Relaxed structures: Sr0.5Pb0.5Zr0.25Ti0.75O3/KNbO3 on SrTiO3(001)

Each layer is strained to the substrate's lattice, and an alloy is one ordered cell. In a superlattice, the layers' middles were held while the interfaces relaxed.

A superlattice of the two layers (K11Nb11O72Pb6Sr7Ti10Zr3), relaxed in r2SCAN:
120
Lattice="5.524 0 0 0 5.524 0 0.0056 -0.0233 48.4695" pbc="T T T"
Nb 0.011 0.055 0.064
K 2.762 0.005 1.97
K 0.002 2.777 1.962
O 2.76 2.76 2.003
O 5.52 5.519 1.964
Nb 2.761 2.761 3.93
O 1.373 1.378 4.006
O 4.15 1.378 4.005
O 1.375 4.151 4.007
O 4.146 4.152 4.007
Nb 5.523 -0.001 4.092
K 2.761 0 6.04
O 5.523 0 6.033
K 5.524 2.762 6.04
O 2.762 2.762 6.061
Nb 5.524 0 8.065
O 1.378 1.384 8.064
O 4.14 1.378 8.066
Nb 2.762 2.762 8.065
O 1.384 4.146 8.064
O 4.146 4.14 8.066
O 0.001 0 10.081
K 2.762 0 10.081
O 2.761 2.762 10.081
K 5.524 2.762 10.081
Nb 5.524 0 12.097
O 1.378 1.384 12.098
O 4.14 1.378 12.096
Nb 2.762 2.762 12.097
O 1.384 4.146 12.098
O 4.146 4.14 12.096
K 2.762 0 14.113
O 5.523 0 14.113
O 2.763 2.762 14.113
K 5.524 2.762 14.113
Nb 5.524 0 16.078
O 1.369 1.384 16.128
O 4.141 1.369 16.125
O 4.155 4.14 16.129
O 1.384 4.155 16.124
Nb 2.762 2.762 16.167
K 2.763 0 18.115
O 2.762 2.762 18.121
K 5.524 2.762 18.121
O 0.002 -0.001 18.152
Nb 5.526 0.002 20.097
O 1.527 1.234 20.202
O 4.25 1.488 20.156
Nb 2.763 2.765 20.239
O 1.274 4.032 20.16
O 3.999 4.288 20.2
O 5.522 -0.001 22.117
O 2.766 2.757 22.142
Sr 2.763 0.005 22.237
K 5.525 2.762 22.231
Zr 5.52 0.003 24.202
O 3.84 1.169 24.23
O 1.7 4.351 24.208
O 1.23 1.632 24.307
O 4.316 3.874 24.312
Ti 2.747 2.764 24.356
Sr 2.735 0.01 26.313
O 2.787 2.761 26.279
Pb 5.444 2.81 26.282
O 0.034 5.47 26.322
Ti 5.473 0.027 28.246
O 4.21 1.408 28.249
O 1.5 1.276 28.282
Ti 2.693 2.773 28.305
O 1.373 4.079 28.287
O 4.091 4.195 28.26
Sr 2.742 0.004 30.195
Pb 5.447 2.791 30.213
O 5.513 5.485 30.212
O 2.828 2.748 30.266
Zr 5.526 -0.009 32.29
O 3.797 1.119 32.305
O 1.148 1.704 32.27
Ti 2.764 2.753 32.29
O 4.381 3.802 32.309
O 1.731 4.387 32.275
O 2.732 2.752 34.331
O 0.028 -0.012 34.38
Sr 2.765 -0.013 34.396
Pb 0.019 2.75 34.371
Ti 5.527 -0.013 36.335
O 4.205 1.429 36.317
Ti 2.765 2.749 36.335
O 4.049 4.226 36.319
O 1.481 1.273 36.351
O 1.325 4.07 36.353
Sr 2.765 -0.012 38.274
O 5.502 -0.014 38.29
O 2.798 2.747 38.339
Pb 5.511 2.749 38.298
Zr 0.004 -0.004 40.394
O 3.797 1.111 40.397
O 1.158 1.69 40.361
Ti 2.775 2.751 40.357
O 4.38 3.794 40.388
O 1.729 4.373 40.37
O 2.712 2.742 42.433
Sr 2.782 0.003 42.492
Pb 0.07 2.814 42.47
O 0.014 5.433 42.482
O 1.475 1.21 44.443
O 4.181 1.381 44.43
Ti 2.808 2.79 44.401
O 4.012 4.189 44.435
Ti 0.034 0.05 44.471
O 1.275 3.989 44.452
Sr 2.797 0.025 46.424
O 2.721 2.722 46.43
Pb 0.101 2.865 46.397
O 5.514 5.421 46.404
O 1.399 1.323 48.365
O 4.103 1.315 48.363
Ti 2.795 2.793 48.393
O 1.373 4.079 48.358
O 4.12 4.088 48.365
